Relaxed crystal structures

Nb3Re2N4 (P63/mmc), relaxed in r2SCAN:
{"group": "P6_3/mmc", "cell": {"a": 2.919, "c": 26.933}, "sites": [["Nb", "2c", "1/3", "2/3", 0.25], ["Nb", "4f", "1/3", "2/3", 0.1427], ["Re", "4f", "1/3", "2/3", 0.0372], ["N", "4f", "1/3", "2/3", 0.6963], ["N", "4f", "1/3", "2/3", 0.5898]]}

Nb9O8N (P4/mmm), relaxed in r2SCAN:
{"group": "P4/mmm", "cell": {"a": 4.213, "c": 12.699}, "sites": [["Nb", "1c", 0.5, 0.5, 0], ["Nb", "2h", 0.5, 0.5, 0.3324], ["Nb", "4i", 0, 0.5, 0.1668], ["Nb", "2e", 0, 0.5, 0.5], ["O", "2f", 0, 0.5, 0], ["O", "4i", 0, 0.5, 0.331], ["O", "2g", 0, 0, 0.1653], ["N", "1b", 0, 0, 0.5]]}

Nb9PS8 (P-6m2), relaxed in r2SCAN:
{"group": "P-6m2", "cell": {"a": 9.926, "c": 3.303}, "sites": [["Nb", "3k", 0.1112, 0.8888, 0.5], ["Nb", "3k", 0.4443, 0.5557, 0.5], ["Nb", "3k", 0.7773, 0.2227, 0.5], ["P", "1a", 0, 0, 0], ["S", "1c", "1/3", "2/3", 0], ["S", "1e", "2/3", "1/3", 0], ["S", "6l", 0.3335, 0.0003, 0]]}

Nb4Tc4H (P4/mmm), relaxed in r2SCAN:
{"group": "P4/mmm", "cell": {"a": 3.169, "c": 13.004}, "sites": [["Nb", "1a", 0, 0, 0], ["Nb", "1b", 0, 0, 0.5], ["Nb", "2g", 0, 0, 0.2549], ["Tc", "2h", 0.5, 0.5, 0.1394], ["Tc", "2h", 0.5, 0.5, 0.3777], ["H", "1c", 0.5, 0.5, 0]]}

ScNb3Tc2Ru2H (P4/mmm), relaxed in r2SCAN:
{"group": "P4/mmm", "cell": {"a": 3.184, "c": 12.926}, "sites": [["Sc", "1a", 0, 0, 0], ["Nb", "1b", 0, 0, 0.5], ["Nb", "2g", 0, 0, 0.2558], ["Ru", "2h", 0.5, 0.5, 0.1395], ["Tc", "2h", 0.5, 0.5, 0.3774], ["H", "1c", 0.5, 0.5, 0]]}

Nb11Tc6H (I-4m2), relaxed in r2SCAN:
{"group": "I-4m2", "cell": {"a": 3.203, "c": 55.723}, "sites": [["Nb", "2a", 0, 0, 0], ["Tc", "4e", 0, 0, 0.4714], ["Nb", "4e", 0, 0, 0.0565], ["Nb", "4e", 0, 0, 0.4118], ["Tc", "4e", 0, 0, 0.1163], ["Nb", "4e", 0, 0, 0.3555], ["Nb", "4e", 0, 0, 0.1758], ["Tc", "4e", 0, 0, 0.2961], ["Nb", "4e", 0, 0, 0.232], ["H", "2c", 0, 0.5, 0.25]]}

Nb3Re4Al2 (I4/mmm), relaxed in r2SCAN:
{"group": "I4/mmm", "cell": {"a": 3.195, "c": 27.492}, "sites": [["Nb", "2a", 0, 0, 0], ["Re", "4e", 0, 0, 0.4424], ["Nb", "4e", 0, 0, 0.117], ["Re", "4e", 0, 0, 0.3276], ["Al", "4e", 0, 0, 0.2236]]}

Nb3Tc4Al2 (I4/mmm), relaxed in r2SCAN:
{"group": "I4/mmm", "cell": {"a": 3.178, "c": 27.447}, "sites": [["Nb", "2a", 0, 0, 0], ["Tc", "4e", 0, 0, 0.4425], ["Nb", "4e", 0, 0, 0.1169], ["Tc", "4e", 0, 0, 0.3282], ["Al", "4e", 0, 0, 0.2229]]}

Nb3Tc4Ga2 (I4/mmm), relaxed in PBEsol:
{"group": "I4/mmm", "cell": {"a": 3.176, "c": 27.023}, "sites": [["Nb", "2a", 0, 0, 0], ["Tc", "4e", 0, 0, 0.4422], ["Nb", "4e", 0, 0, 0.1173], ["Tc", "4e", 0, 0, 0.328], ["Ga", "4e", 0, 0, 0.2238]]}

Nb3Tc2Ru2Zn2 (I4/mmm), relaxed in PBEsol:
{"group": "I4/mmm", "cell": {"a": 3.144, "c": 27.088}, "sites": [["Nb", "2a", 0, 0, 0], ["Tc", "4e", 0, 0, 0.442], ["Nb", "4e", 0, 0, 0.1178], ["Ru", "4e", 0, 0, 0.33], ["Zn", "4e", 0, 0, 0.2261]]}

Nb3Mo2Ru2Ga2 (I4/mmm), relaxed in PBEsol:
{"group": "I4/mmm", "cell": {"a": 3.176, "c": 27.307}, "sites": [["Nb", "2a", 0, 0, 0], ["Mo", "4e", 0, 0, 0.4409], ["Nb", "4e", 0, 0, 0.117], ["Ru", "4e", 0, 0, 0.3248], ["Ga", "4e", 0, 0, 0.2233]]}

Nb3Tc4ZnSi (I4mm), relaxed in PBEsol:
{"group": "I4mm", "cell": {"a": 3.16, "c": 26.776}, "sites": [["Nb", "2a", 0, 0, 0], ["Tc", "2a", 0, 0, 0.5598], ["Nb", "2a", 0, 0, 0.1182], ["Tc", "2a", 0, 0, 0.6768], ["Si", "2a", 0, 0, 0.2265], ["Zn", "2a", 0, 0, 0.7758], ["Tc", "2a", 0, 0, 0.3279], ["Nb", "2a", 0, 0, 0.8811], ["Tc", "2a", 0, 0, 0.4429]]}

Nb3Tc4Ga2 (I4/mmm), relaxed in r2SCAN:
{"group": "I4/mmm", "cell": {"a": 3.2, "c": 27.147}, "sites": [["Nb", "2a", 0, 0, 0], ["Tc", "4e", 0, 0, 0.4436], ["Ga", "4e", 0, 0, 0.1091], ["Tc", "4e", 0, 0, 0.3355], ["Nb", "4e", 0, 0, 0.2168]]}

Nb3Tc4In2 (I4/mmm), relaxed in PBEsol:
{"group": "I4/mmm", "cell": {"a": 3.182, "c": 29.778}, "sites": [["Nb", "2a", 0, 0, 0], ["Tc", "4e", 0, 0, 0.4478], ["Nb", "4e", 0, 0, 0.1063], ["Tc", "4e", 0, 0, 0.3454], ["In", "4e", 0, 0, 0.2119]]}
